Relaxed crystal structures

Ta2SnC (P63/mmc), relaxed in r2SCAN:
{"group": "P6_3/mmc", "cell": {"a": 3.254, "c": 13.667}, "sites": [["Ta", "4f", "1/3", "2/3", 0.5826], ["Sn", "2c", "1/3", "2/3", 0.25], ["C", "2a", 0, 0, 0]]}
